Relaxed point defects in TaON (I41md)

Each is one defect in a periodic cell, named by the atoms that it adds and removes. Nearby atoms may have rearranged, and its site needn't be the most stable one. Unless it was free, the lattice is the bulk crystal's, which may come from another functional.

O in place of one Ta atom (N18O19Ta17, charge -4, atomic moments summing to 0.7 μB), loosely relaxed in r2SCAN+rVV10:
54
Lattice="-5.8575 -5.8575 -5.1114 -5.8575 5.8575 -5.1114 5.8575 -5.8575 -5.1114" pbc="T T T"
Ta -5.856 -3.969 -12.959
O -5.853 -5.851 -12.702
N -3.922 -7.776 -12.23
N -3.915 -3.927 -12.225
O -1.95 -7.771 -10.578
O -1.947 -3.948 -10.566
O -5.854 -3.853 -10.387
Ta -3.917 -7.772 -10.284
Ta -3.916 -3.936 -10.276
N 0 -9.706 -9.698
N 0.006 -5.865 -9.694
N -7.814 -1.956 -9.688
N -3.892 -1.955 -9.688
N 0.005 -1.995 -9.709
N -3.95 -5.86 -9.646
O -3.694 -7.816 -7.994
O -3.672 -3.888 -8.015
O 0.001 -3.9 -7.951
O -7.82 0.002 -7.989
O -3.892 0.004 -7.988
O 0.003 -7.804 -7.898
Ta 0.004 -1.878 -7.86
Ta 0.004 -5.86 -7.76
Ta -7.823 -1.977 -7.737
Ta -3.885 -1.979 -7.739
Ta -7.819 1.972 -7.727
Ta -3.892 1.971 -7.726
Ta -3.847 -5.866 -7.587
N -5.855 -5.213 -7.364
N -1.905 -5.81 -7.151
N -5.854 -2.045 -7.166
N -5.856 2.039 -7.159
N 1.911 -5.81 -7.15
N -1.93 -1.915 -7.119
N -1.936 1.931 -7.114
O -3.848 -5.877 -5.581
O 3.855 -5.875 -5.581
O -3.901 -1.919 -5.463
O -3.904 1.91 -5.459
O 0.003 -5.866 -5.416
O 0.003 -2.021 -5.274
Ta -1.993 -5.846 -5.169
Ta 2.004 -5.845 -5.171
Ta -5.854 -2.007 -5.153
Ta -1.933 -1.914 -5.172
Ta -1.934 1.923 -5.165
Ta -5.854 2.013 -5.136
N -1.967 -3.895 -4.569
N 1.975 -3.894 -4.569
N -1.9 -0.002 -4.535
O -2.157 -1.959 -2.886
O -2.18 1.968 -2.904
Ta -2.003 -0.007 -2.478
O 0.002 -0.717 -2.138

O in place of one Ta atom (N18O19Ta17, charge +2, atomic moments summing to 2.2 μB), loosely relaxed in r2SCAN+rVV10:
54
Lattice="-5.8575 -5.8575 -5.1114 -5.8575 5.8575 -5.1114 5.8575 -5.8575 -5.1114" pbc="T T T"
O -5.855 -5.823 -12.999
Ta -5.854 -3.929 -12.715
N -3.892 -7.773 -12.266
N -3.887 -3.913 -12.27
O -1.925 -7.938 -10.562
O -5.854 -3.934 -10.638
O -1.936 -3.82 -10.574
Ta -3.88 -7.803 -10.288
Ta -3.871 -3.971 -10.28
Ta -7.817 -0.068 -10.253
Ta -3.89 -0.07 -10.253
N 0.008 -9.773 -9.8
N 0.005 -5.833 -9.782
N -3.825 -5.889 -9.693
N -7.764 -2.032 -9.69
N -3.948 -2.033 -9.69
N 0.008 -2.03 -9.694
O 0.004 -7.862 -8.187
O 0 -3.841 -8.11
O -7.776 -0.031 -8.067
O -3.933 -0.031 -8.066
O -7.728 -3.967 -7.974
O -3.98 -3.969 -7.974
Ta 0.004 -5.793 -7.806
Ta -7.81 -1.992 -7.757
Ta -3.897 -1.993 -7.757
Ta -7.832 1.945 -7.805
Ta -3.875 1.944 -7.805
Ta -3.71 -5.891 -7.621
Ta 0.004 -1.83 -7.607
N -5.854 1.855 -7.264
N -1.883 -5.814 -7.22
N 1.888 -5.807 -7.22
N -5.854 -1.895 -7.207
N -1.957 -1.914 -7.155
N -1.964 1.945 -7.158
N -5.858 -5.145 -6.66
O -3.772 -6.169 -5.646
O 3.775 -6.185 -5.647
O 0.004 -5.96 -5.593
O -3.922 -2.079 -5.453
O 0.004 -2.046 -5.469
O -3.915 2.035 -5.46
O -5.87 -4.982 -5.408
Ta -5.852 -1.821 -5.279
Ta -5.854 1.87 -5.349
Ta -1.968 -1.946 -5.177
Ta -1.98 1.887 -5.168
N -2.036 -3.939 -4.63
N 2.048 -3.939 -4.629
N -2.023 -0.032 -4.58
O -1.785 -1.948 -2.909
O 1.788 -1.948 -2.908
Ta -2.141 -0.033 -2.509

N in place of one Ta atom (N19O18Ta17, charge +2), loosely relaxed in r2SCAN+rVV10:
54
Lattice="-5.8575 -5.8575 -5.1114 -5.8575 5.8575 -5.1114 5.8575 -5.8575 -5.1114" pbc="T T T"
O -5.867 -5.724 -13.163
Ta -5.869 -3.861 -12.686
N -7.827 -3.871 -12.284
N -3.908 -3.871 -12.285
N -3.886 -7.672 -12.204
O -5.867 -3.931 -10.682
O -1.954 -3.957 -10.632
O -1.93 -7.952 -10.515
Ta -3.872 -7.778 -10.256
Ta -3.86 -3.954 -10.29
Ta -7.831 -0.044 -10.253
Ta -3.9 -0.043 -10.252
N -0.018 -9.898 -9.977
N -0.005 -5.873 -9.797
N -3.884 -5.862 -9.669
N -7.813 -2.03 -9.697
N -3.916 -2.03 -9.699
N -0.01 -2.733 -9.052
O -0.01 -7.854 -8.204
O -0.011 -3.847 -8.062
O -7.787 -0.019 -8.077
O -3.946 -0.019 -8.077
O -3.918 -3.937 -7.955
Ta -0.012 -5.85 -7.796
Ta -7.848 -1.986 -7.765
Ta -3.886 -1.987 -7.765
Ta -7.837 1.948 -7.815
Ta -3.896 1.949 -7.815
Ta -3.732 -5.882 -7.614
Ta -0.008 -1.613 -7.499
N -5.866 1.918 -7.301
N -1.89 -5.831 -7.215
N 1.868 -5.836 -7.216
N -5.867 -1.876 -7.217
N -1.991 -1.811 -7.091
N -5.861 -5.349 -6.819
N -5.867 -4.72 -5.827
O -3.788 -6.097 -5.616
O 3.772 -6.088 -5.615
O -0.008 -5.998 -5.599
O -0.01 -1.988 -5.452
O -3.921 1.904 -5.52
O -3.947 -2.104 -5.405
Ta -5.866 1.786 -5.379
Ta -5.866 -1.839 -5.303
Ta -2.015 1.903 -5.174
Ta -2.004 -1.922 -5.145
N -2.009 -3.925 -4.641
N 1.991 -3.924 -4.642
N -1.996 -0.007 -4.555
O -1.837 -1.938 -2.88
O 1.817 -1.937 -2.887
O -1.958 1.919 -2.847
Ta -2.146 -0.027 -2.497

N in place of one Ta atom (N19O18Ta17, charge -2), loosely relaxed in r2SCAN+rVV10:
54
Lattice="-5.8575 -5.8575 -5.1114 -5.8575 5.8575 -5.1114 5.8575 -5.8575 -5.1114" pbc="T T T"
Ta -5.856 -3.968 -12.998
O -5.847 -5.855 -12.728
N -7.804 -3.855 -12.276
N -3.904 -3.855 -12.275
O -1.952 -7.805 -10.598
O -1.952 -3.907 -10.597
O -5.854 -3.951 -10.433
Ta -3.917 -7.793 -10.334
Ta -7.79 -3.922 -10.33
Ta -3.917 -3.923 -10.33
Ta -7.802 0 -10.214
Ta -3.903 0 -10.213
N 0.002 -5.859 -9.775
N -0.003 -9.709 -9.73
N -3.761 -5.859 -9.719
N -7.828 -1.983 -9.684
N -3.879 -1.983 -9.684
N -0.002 -2.006 -9.733
O 0.01 -7.803 -7.973
O -7.735 -3.949 -7.962
O -3.974 -3.95 -7.96
O 0.008 -3.908 -7.976
O -7.798 0.001 -8.037
O -3.911 0.001 -8.035
Ta 0.003 -5.856 -7.869
Ta 0.002 -1.885 -7.891
Ta -3.609 -5.858 -7.715
Ta -7.803 -1.981 -7.732
Ta -3.907 -1.982 -7.734
Ta -7.804 1.987 -7.732
Ta -3.906 1.987 -7.732
N -1.825 -5.858 -7.171
N 1.832 -5.855 -7.17
N -5.854 -1.965 -7.179
N -1.945 -1.998 -7.167
N 1.952 -1.998 -7.166
N -5.854 1.956 -7.18
N -5.854 -5.82 -7.116
N -5.864 -5.831 -5.975
O -3.734 -5.869 -5.663
O 3.743 -5.87 -5.664
O -3.899 -1.952 -5.487
O -3.899 1.954 -5.486
O 0.006 -5.858 -5.401
O 0.003 -1.912 -5.322
Ta -5.854 -2.008 -5.184
Ta -1.932 -1.936 -5.222
Ta -5.854 2.006 -5.186
N -1.978 -3.876 -4.574
N 1.987 -3.875 -4.573
N -2.092 -0.002 -4.61
O -1.86 -1.907 -2.848
O 1.865 -1.906 -2.845
Ta -2.243 0 -2.607

N in place of one Ta atom (N19O18Ta17, charge -4), loosely relaxed in r2SCAN+rVV10:
54
Lattice="-5.8575 -5.8575 -5.1114 -5.8575 5.8575 -5.1114 5.8575 -5.8575 -5.1114" pbc="T T T"
Ta -5.852 -3.972 -12.974
O -5.858 -5.856 -12.716
N -3.928 -7.779 -12.228
N -3.923 -3.938 -12.225
O -1.952 -7.771 -10.583
O -1.947 -3.941 -10.579
O -5.854 -3.85 -10.361
Ta -3.919 -7.773 -10.278
Ta -3.918 -3.942 -10.277
N 0.007 -9.71 -9.715
N 0.005 -5.866 -9.708
N -7.829 -1.961 -9.686
N -3.875 -1.961 -9.687
N 0.007 -1.993 -9.72
N -3.93 -5.857 -9.643
O -3.681 -7.824 -8.008
O -3.68 -3.886 -8.006
O -0.001 -3.901 -7.959
O -7.814 0.002 -7.993
O -3.9 0.002 -7.994
O -0.001 -7.814 -7.91
Ta 0.004 -1.88 -7.866
Ta 0.003 -5.866 -7.775
Ta -7.83 -1.98 -7.736
Ta -3.876 -1.979 -7.736
Ta -7.822 1.978 -7.729
Ta -3.884 1.977 -7.728
Ta -3.801 -5.858 -7.58
N -5.855 -5.249 -7.313
N -5.855 -2.045 -7.176
N -5.855 2.044 -7.168
N -1.879 -5.847 -7.135
N 1.883 -5.846 -7.135
N -1.924 -1.922 -7.116
N -1.928 1.921 -7.114
O -3.834 -5.851 -5.581
O 3.84 -5.852 -5.584
O -3.898 -1.912 -5.473
O -3.903 1.915 -5.468
O 0.003 -5.859 -5.379
Ta -5.854 -2.01 -5.173
O 0.004 -2.002 -5.25
Ta -1.932 -1.916 -5.165
Ta -1.933 1.915 -5.167
Ta -1.981 -5.853 -5.148
Ta 1.987 -5.853 -5.148
Ta -5.854 2.013 -5.15
N -1.964 -3.894 -4.573
N 1.977 -3.894 -4.572
N -1.915 0.001 -4.533
O -2.175 -1.967 -2.9
O -2.176 1.971 -2.895
Ta -2.052 -0.002 -2.47
N 0.002 -0.618 -2.161

N in place of one Ta atom (N19O18Ta17, charge +3, atomic moments summing to 0.8 μB), loosely relaxed in r2SCAN+rVV10:
54
Lattice="-5.8575 -5.8575 -5.1114 -5.8575 5.8575 -5.1114 5.8575 -5.8575 -5.1114" pbc="T T T"
O -5.867 -5.753 -13.166
Ta -5.868 -3.922 -12.653
N -3.902 -3.887 -12.277
N -3.899 -7.706 -12.221
O -5.867 -3.952 -10.66
O -1.921 -3.838 -10.612
O -1.924 -7.975 -10.537
Ta -3.848 -3.935 -10.284
Ta -3.848 -7.772 -10.245
N -0.012 -9.913 -9.977
N -0.006 -5.908 -9.759
N -3.791 -5.851 -9.691
N -7.806 -2.011 -9.706
N -3.925 -2.011 -9.707
N -0.008 -2.879 -8.946
O -0.01 -7.911 -8.184
O -7.824 -0.007 -8.082
O -3.911 -0.007 -8.082
O -7.752 -3.925 -7.984
O -3.984 -3.926 -7.985
O -0.012 -3.814 -7.955
Ta -7.845 -1.966 -7.776
Ta -3.888 -1.967 -7.777
Ta -7.842 1.964 -7.826
Ta -3.892 1.965 -7.826
Ta -0.01 -6.013 -7.743
Ta -3.72 -5.851 -7.633
Ta -0.009 -1.611 -7.413
N -5.867 1.848 -7.334
N -1.872 -5.698 -7.23
N 1.852 -5.698 -7.231
N -5.867 -1.826 -7.23
N -1.976 1.969 -7.164
N -1.978 -1.849 -7.11
N -5.866 -5.374 -6.815
N -5.868 -4.74 -5.827
O -3.772 -6.13 -5.649
O -0.009 -6.075 -5.608
O 3.754 -6.13 -5.65
O -3.955 2.023 -5.501
O -3.951 -2.122 -5.426
O -0.009 -1.909 -5.403
Ta -5.867 1.698 -5.426
Ta -5.865 -1.873 -5.325
Ta -2.03 1.923 -5.172
Ta -1.979 -5.885 -5.149
Ta 1.961 -5.885 -5.149
Ta -2.027 -1.915 -5.135
N -2.002 -3.914 -4.648
N 1.985 -3.914 -4.649
N -2.085 0.006 -4.579
O -1.85 -1.921 -2.91
O 1.829 -1.92 -2.91
Ta -2.157 0.007 -2.521

N in place of one Ta atom (N19O18Ta17, charge -1, atomic moments summing to 0.8 μB), loosely relaxed in r2SCAN+rVV10:
54
Lattice="-5.8575 -5.8575 -5.1114 -5.8575 5.8575 -5.1114 5.8575 -5.8575 -5.1114" pbc="T T T"
O -5.85 -5.856 -12.864
Ta -5.855 -3.963 -12.948
N -7.8 -3.865 -12.269
N -3.908 -3.865 -12.269
O -1.954 -7.797 -10.603
O -1.954 -3.915 -10.6
O -5.854 -3.952 -10.47
Ta -3.915 -7.789 -10.317
Ta -3.913 -3.927 -10.313
Ta -7.794 0 -10.208
Ta -3.914 0.001 -10.208
N 0.003 -5.858 -9.796
N 0.001 -9.707 -9.719
N -3.772 -5.858 -9.708
N -7.839 -1.983 -9.684
N -3.868 -1.983 -9.684
N 0.001 -2.002 -9.733
O 0.007 -7.813 -8.036
O -7.716 -3.948 -7.959
O -3.993 -3.948 -7.957
O 0.006 -3.905 -8.031
O -7.751 0.001 -8.026
O -3.959 0.001 -8.025
Ta 0.003 -5.857 -7.871
Ta 0.003 -1.897 -7.858
Ta -3.621 -5.857 -7.7
Ta -7.824 -1.983 -7.738
Ta -3.885 -1.984 -7.739
Ta -7.821 1.989 -7.735
Ta -3.889 1.989 -7.736
N -1.829 -5.857 -7.179
N 1.836 -5.856 -7.178
N -5.854 -1.981 -7.187
N -1.94 -1.989 -7.162
N 1.946 -1.99 -7.161
N -5.855 1.976 -7.184
N -5.853 -5.832 -6.989
N -5.862 -5.84 -5.849
O -3.72 -5.865 -5.653
O 3.728 -5.866 -5.654
O 0.004 -5.862 -5.451
O -3.896 -1.942 -5.492
O -3.896 1.943 -5.489
O 0.003 -1.907 -5.358
Ta -5.854 -1.971 -5.232
Ta -1.934 -1.932 -5.206
Ta -1.937 1.931 -5.201
Ta -5.854 1.978 -5.224
N -1.985 -3.875 -4.573
N 1.995 -3.874 -4.573
N -2.079 -0.001 -4.598
O -1.85 -1.907 -2.846
O 1.854 -1.907 -2.844
Ta -2.232 0.001 -2.59

N in place of one Ta atom (N19O18Ta17, charge -3, atomic moments summing to 0.7 μB), loosely relaxed in r2SCAN+rVV10:
54
Lattice="-5.8575 -5.8575 -5.1114 -5.8575 5.8575 -5.1114 5.8575 -5.8575 -5.1114" pbc="T T T"
Ta -5.854 -3.981 -12.983
O -5.856 -5.856 -12.687
N -7.786 -3.914 -12.234
N -3.924 -3.914 -12.235
O -1.951 -7.79 -10.584
O -1.949 -3.926 -10.583
O -5.854 -3.868 -10.362
Ta -3.919 -7.778 -10.288
Ta -3.919 -3.934 -10.287
Ta -7.814 0.003 -10.217
Ta -3.893 0.003 -10.217
N 0.004 -5.861 -9.766
N 0.004 -9.744 -9.724
N -3.888 -5.857 -9.655
N -7.832 -1.965 -9.675
N -3.873 -1.965 -9.675
N 0.004 -1.968 -9.727
O -3.72 -7.804 -7.99
O 0.001 -7.81 -7.972
O -3.722 -3.906 -7.991
O 0.001 -3.901 -7.988
O -7.813 0.002 -7.998
O -3.897 0.002 -7.998
Ta 0.003 -5.86 -7.855
Ta 0.004 -1.873 -7.873
Ta -7.823 -1.978 -7.723
Ta -3.885 -1.978 -7.723
Ta -7.821 1.982 -7.719
Ta -3.887 1.981 -7.719
Ta -3.66 -5.856 -7.609
N -5.854 -5.282 -7.193
N -5.854 -2.049 -7.178
N -5.854 2.053 -7.177
N -1.826 -5.845 -7.133
N 1.832 -5.845 -7.133
N -1.926 -1.94 -7.125
N 1.932 -1.939 -7.125
O -3.793 -5.857 -5.626
O 3.801 -5.857 -5.627
O -3.9 -1.932 -5.472
O -3.902 1.931 -5.471
O 0.004 -5.862 -5.339
O 0.004 -1.987 -5.251
Ta -5.854 -2.039 -5.17
Ta -1.931 -1.92 -5.177
Ta -1.931 1.923 -5.175
Ta -5.854 2.039 -5.164
N -1.972 -3.89 -4.562
N 1.981 -3.89 -4.562
N -1.96 0.001 -4.544
O -2.133 -1.947 -2.879
O -2.131 1.952 -2.879
Ta -2.192 0.002 -2.498
N 0.003 -0.602 -2.046

Ta in place of one O atom (N18O17Ta19, charge +1), loosely relaxed in r2SCAN+rVV10:
54
Lattice="-5.8575 -5.8575 -5.1114 -5.8575 5.8575 -5.1114 5.8575 -5.8575 -5.1114" pbc="T T T"
Ta -5.729 -3.909 -12.85
N -3.843 -7.643 -12.25
N -3.843 -4.059 -12.249
O -5.848 -3.891 -10.621
O -1.944 -7.886 -10.469
O -1.943 -3.848 -10.465
Ta -3.884 -7.802 -10.269
Ta -7.799 -3.881 -10.337
Ta -3.884 -3.912 -10.268
N -7.804 -1.954 -9.774
N 0.25 -9.767 -9.69
N -3.93 -5.86 -9.696
N 0.051 -5.861 -9.713
N -3.964 -1.961 -9.689
N 0.249 -1.949 -9.691
Ta -1.83 0 -8.201
O -7.719 -0.001 -8.081
O -0.027 -7.825 -7.986
O -3.93 -3.916 -7.995
O -0.024 -3.888 -7.99
O -4.082 0.001 -7.925
Ta 0.019 -5.858 -7.773
Ta -7.802 -1.943 -7.798
Ta -7.801 1.94 -7.797
Ta -3.93 -5.857 -7.734
Ta -4.028 -2.004 -7.721
Ta 0.128 -1.947 -7.736
Ta -4.029 2.005 -7.72
N -1.95 -1.836 -7.26
N -1.951 1.838 -7.261
N -1.948 -5.856 -7.218
N 2.018 -5.857 -7.142
N -5.929 -2.003 -7.117
N -5.929 2.015 -7.114
O -3.864 -5.856 -5.525
O 0 -5.855 -5.516
O 0.008 -1.983 -5.511
O -3.889 -1.917 -5.536
O -3.889 1.9 -5.534
Ta -1.927 -5.858 -5.258
Ta -5.776 -5.856 -5.16
Ta 1.922 -5.857 -5.177
O 3.93 -5.857 -5.188
Ta -1.941 -1.981 -5.224
Ta -5.861 -1.982 -5.14
Ta -5.859 1.982 -5.138
N -1.946 -3.907 -4.659
N -1.917 -0.004 -4.694
N 1.891 -3.898 -4.575
O -2.017 -1.962 -3.02
O -2.017 1.962 -3.021
O 1.93 -1.939 -2.882
Ta -1.952 -0.001 -2.756
N -0.086 0.001 -2.044

Ta in place of one O atom (N18O17Ta19, charge +3), loosely relaxed in r2SCAN+rVV10:
54
Lattice="-5.8575 -5.8575 -5.1114 -5.8575 5.8575 -5.1114 5.8575 -5.8575 -5.1114" pbc="T T T"
Ta -5.752 -3.918 -12.878
N -3.883 -4.108 -12.253
N -3.824 -7.674 -12.231
O -5.847 -3.723 -10.626
O -1.949 -3.782 -10.543
O -1.939 -7.955 -10.434
Ta -3.848 -7.813 -10.259
Ta -3.893 -3.904 -10.276
Ta -0.017 -3.856 -10.235
N 0.016 -5.804 -9.753
N -7.788 -1.964 -9.773
N 0.339 -9.72 -9.71
N -3.889 -5.849 -9.729
N -3.75 -1.871 -9.631
N -0.228 -1.658 -9.467
Ta -1.815 -0.287 -8.396
O 0.09 -3.9 -8.057
O -7.721 -0.001 -8.074
O -3.76 -7.834 -8.006
O -0.153 -7.835 -8.022
O -3.973 -3.922 -8.049
O -3.95 -0.019 -7.88
Ta -3.875 -5.895 -7.769
Ta -0.018 -5.898 -7.786
Ta -7.801 -1.957 -7.831
Ta -7.815 1.924 -7.762
Ta -4.01 -2.054 -7.663
Ta -4.028 1.952 -7.732
Ta 0.123 -2.059 -7.555
N -1.907 1.506 -7.272
N 1.967 -5.895 -7.194
N -1.938 -5.728 -7.198
N -1.962 -1.942 -7.169
N -5.924 -1.984 -7.126
N -5.898 1.971 -7.106
O -3.859 -6.018 -5.537
O -0.013 -5.95 -5.531
O -3.893 -1.859 -5.506
O 0.008 -1.922 -5.463
O -3.907 2.159 -5.509
O 3.914 -5.618 -5.351
Ta 1.891 -5.831 -5.257
Ta -5.739 -5.73 -5.272
Ta -1.933 -5.858 -5.217
Ta -5.878 -1.953 -5.171
Ta -1.938 1.923 -5.235
Ta -1.969 -1.978 -5.149
N -1.971 -3.909 -4.628
N 1.783 -3.914 -4.574
N -1.93 0.013 -4.636
O -2.002 -1.964 -2.967
O -2.008 1.953 -3.008
Ta -1.94 0.011 -2.694
N -0.013 -0.003 -2.122

Ta in place of one O atom (N18O17Ta19, charge +5), loosely relaxed in r2SCAN+rVV10:
54
Lattice="-5.8575 -5.8575 -5.1114 -5.8575 5.8575 -5.1114 5.8575 -5.8575 -5.1114" pbc="T T T"
Ta -5.756 -3.739 -12.641
N -3.863 -7.714 -12.224
N -3.86 -3.996 -12.225
O -5.857 -3.854 -10.551
O -1.916 -8.061 -10.51
O -1.916 -3.655 -10.502
Ta -3.837 -7.824 -10.258
Ta -3.838 -3.893 -10.259
N -3.832 -5.858 -9.771
N 0.003 -5.865 -9.81
N -7.793 -1.947 -9.757
N -3.988 -1.917 -9.67
N -0.165 -10.216 -9.337
N -0.156 -1.482 -9.33
Ta -1.668 0.005 -8.416
O 0.007 -7.803 -8.135
O -0.001 -3.915 -8.137
O -7.791 -0.003 -8.053
O -3.751 -7.825 -8.012
O -3.727 -3.888 -8.012
O -3.766 -0.002 -7.937
Ta -3.834 -5.855 -7.825
Ta -7.815 -1.938 -7.806
Ta -7.814 1.935 -7.814
Ta -0.006 -5.859 -7.748
Ta -4.023 -2.007 -7.722
Ta -4.022 2.008 -7.726
Ta 0.101 -2.122 -7.531
N -5.84 -5.862 -7.399
N -1.899 -5.885 -7.204
N 1.946 -5.875 -7.206
N -1.933 -1.628 -7.17
N -1.941 1.64 -7.17
N -5.896 -1.878 -7.145
N -5.897 1.868 -7.146
O -3.844 -5.824 -5.584
O -0.002 -5.819 -5.576
O 3.897 -5.854 -5.459
O -3.947 -2.224 -5.479
O -3.949 2.219 -5.473
Ta -5.714 -5.854 -5.437
O 0.002 -2.019 -5.439
Ta -1.915 -5.864 -5.211
Ta 1.91 -5.864 -5.249
Ta -5.879 -1.916 -5.184
Ta -1.992 -1.945 -5.157
Ta -5.88 1.896 -5.19
Ta -1.995 1.938 -5.159
N -1.939 -3.914 -4.647
N 1.893 -3.946 -4.557
N -2.117 -0.002 -4.643
O -1.961 -1.961 -2.988
O -1.97 1.959 -2.981
Ta -1.978 0 -2.699

Ta in place of one O atom (N18O17Ta19, charge +7), loosely relaxed in r2SCAN+rVV10:
54
Lattice="-5.8575 -5.8575 -5.1114 -5.8575 5.8575 -5.1114 5.8575 -5.8575 -5.1114" pbc="T T T"
Ta -5.648 -3.771 -12.782
N -3.824 -3.989 -12.263
N -3.781 -7.906 -12.213
O -5.845 -3.884 -10.716
O -1.889 -3.777 -10.539
O -1.899 -7.86 -10.424
Ta -7.801 -3.885 -10.319
Ta -3.842 -3.949 -10.291
Ta -3.771 -7.856 -10.226
O -1.913 -0.112 -10.058
N -7.716 -1.968 -9.831
N 0.215 -9.706 -9.698
N -4.032 -5.902 -9.733
N 0.072 -5.935 -9.744
N -4.033 -1.989 -9.74
O 0.055 -3.788 -8.343
N 0.101 -0.289 -8.278
Ta -1.864 -0.114 -8.08
O -7.909 -0.041 -8.101
O -3.8 -7.839 -8.022
O -3.802 -3.965 -8.042
O -3.881 -0.061 -8.007
O 0.015 -7.773 -7.949
Ta -7.788 -1.963 -7.881
Ta -3.981 -5.898 -7.787
Ta -4.079 -2.118 -7.807
Ta -7.8 1.891 -7.841
Ta -4.061 2.005 -7.773
Ta -0.037 -5.846 -7.732
Ta 0.215 -2.106 -7.434
N -1.951 -1.872 -7.256
N -1.914 1.672 -7.279
N -1.965 -5.78 -7.247
N 2.011 -5.815 -7.171
N -5.933 -2.034 -7.195
N -5.906 1.783 -7.233
O -0.045 -5.861 -5.581
O -3.894 -1.968 -5.605
O -3.924 2.099 -5.574
O -3.952 -6.154 -5.542
O -0.001 -2.087 -5.531
Ta -2.013 -5.879 -5.285
Ta 1.831 -5.885 -5.28
Ta -5.845 -1.972 -5.251
Ta -5.848 1.678 -5.252
Ta -5.75 -5.612 -5.221
Ta -2.024 -2.025 -5.16
N -1.998 -3.957 -4.695
N -1.911 -0.033 -4.748
N 1.88 -3.962 -4.602
O -2.046 1.933 -3.1
O -2.008 -1.988 -3.043
Ta -1.954 -0.013 -2.819
N -0.104 0.084 -2.06

Ta in place of one O atom (N18O17Ta19, charge +2, atomic moments summing to 0.7 μB), loosely relaxed in r2SCAN+rVV10:
54
Lattice="-5.8575 -5.8575 -5.1114 -5.8575 5.8575 -5.1114 5.8575 -5.8575 -5.1114" pbc="T T T"
Ta -5.71 -3.871 -12.832
N -3.832 -7.66 -12.251
N -3.83 -4.045 -12.249
O -5.844 -3.893 -10.623
O -1.939 -7.897 -10.478
O -1.938 -3.833 -10.472
Ta -3.878 -7.81 -10.273
Ta -7.795 -3.87 -10.324
Ta -3.877 -3.904 -10.273
O -1.955 0 -10.173
N -7.802 -1.948 -9.77
N 0.224 -9.784 -9.675
N -3.913 -5.86 -9.709
N 0.038 -5.862 -9.732
N -3.972 -1.941 -9.697
N 0.228 -1.936 -9.68
O -7.719 0 -8.081
Ta -1.846 0.002 -8.141
O -0.038 -7.814 -7.99
O -3.935 -3.913 -8.012
O -0.034 -3.9 -7.995
O -4.032 0.001 -7.919
Ta -3.922 -5.858 -7.756
Ta -0.012 -5.859 -7.8
Ta -7.795 -1.939 -7.793
Ta -7.793 1.938 -7.792
Ta -4.02 -2.005 -7.726
Ta 0.146 -1.985 -7.724
Ta -4.019 2.006 -7.724
N -1.962 -5.856 -7.216
N 2.017 -5.856 -7.154
N -1.941 -1.839 -7.248
N -1.942 1.847 -7.249
N -5.916 -1.999 -7.12
N -5.916 2.007 -7.118
O -3.873 -5.856 -5.535
O -0.023 -5.858 -5.533
O 0.014 -1.979 -5.514
O -3.885 -1.931 -5.533
O -3.885 1.916 -5.532
Ta -5.763 -5.858 -5.186
Ta -1.952 -5.858 -5.243
Ta 1.859 -5.857 -5.241
Ta -1.938 -1.99 -5.211
Ta -5.856 -1.987 -5.148
Ta -5.855 1.987 -5.147
N -1.943 -3.912 -4.656
N -1.909 -0.003 -4.7
N 1.886 -3.919 -4.583
O -2.006 -1.963 -3.018
O -2.006 1.962 -3.018
O 1.923 -1.943 -2.899
Ta -1.946 -0.001 -2.772
N -0.094 0 -2.033

Ta in place of one O atom (N18O17Ta19, charge +4, atomic moments summing to 0.7 μB), loosely relaxed in r2SCAN+rVV10:
54
Lattice="-5.8575 -5.8575 -5.1114 -5.8575 5.8575 -5.1114 5.8575 -5.8575 -5.1114" pbc="T T T"
Ta -5.74 -3.86 -12.82
N -3.829 -7.762 -12.217
N -3.86 -4.11 -12.243
O -5.846 -3.777 -10.617
O -1.928 -7.979 -10.459
O -1.915 -3.734 -10.513
Ta -7.806 -3.901 -10.33
Ta -3.875 -3.921 -10.284
Ta -3.841 -7.826 -10.247
N 0.031 -5.905 -9.758
N -7.792 -1.953 -9.789
N 0.449 -9.672 -9.666
N -3.907 -5.865 -9.728
N -3.888 -1.914 -9.694
N -0.13 -1.335 -9.21
Ta -1.735 -0.171 -8.271
O 0.091 -3.965 -8.166
O -7.78 -0.012 -8.09
O -3.792 -7.832 -7.994
O -0.187 -7.832 -8.002
O -3.864 -3.921 -8.031
O -3.839 -0.018 -7.963
Ta -3.912 -5.889 -7.771
Ta -7.812 -1.947 -7.84
Ta -7.821 1.933 -7.785
Ta -0.043 -5.94 -7.738
Ta -4.016 -2.054 -7.734
Ta -4.028 1.971 -7.746
Ta 0.141 -2.199 -7.53
N 1.975 -5.898 -7.175
N -5.906 -5.789 -7.228
N -1.95 -5.746 -7.209
N -5.913 -2.017 -7.176
N -1.928 -1.879 -7.183
N -1.929 1.621 -7.246
N -5.903 1.817 -7.155
O -3.886 -6.016 -5.579
O -0.04 -5.901 -5.556
O -3.879 -1.846 -5.576
O 0.003 -1.96 -5.472
O -3.936 2.144 -5.502
Ta 1.86 -5.853 -5.259
Ta -5.739 -5.608 -5.262
Ta -1.98 -5.849 -5.224
O 3.89 -5.619 -5.19
Ta -5.864 -1.996 -5.22
Ta -1.981 -1.964 -5.153
Ta -5.86 1.787 -5.186
N -1.941 0.013 -4.654
N -2.007 -3.905 -4.642
N 1.77 -3.918 -4.578
O -1.975 -1.964 -2.967
O -2.041 1.959 -3.029
Ta -1.949 0.018 -2.726
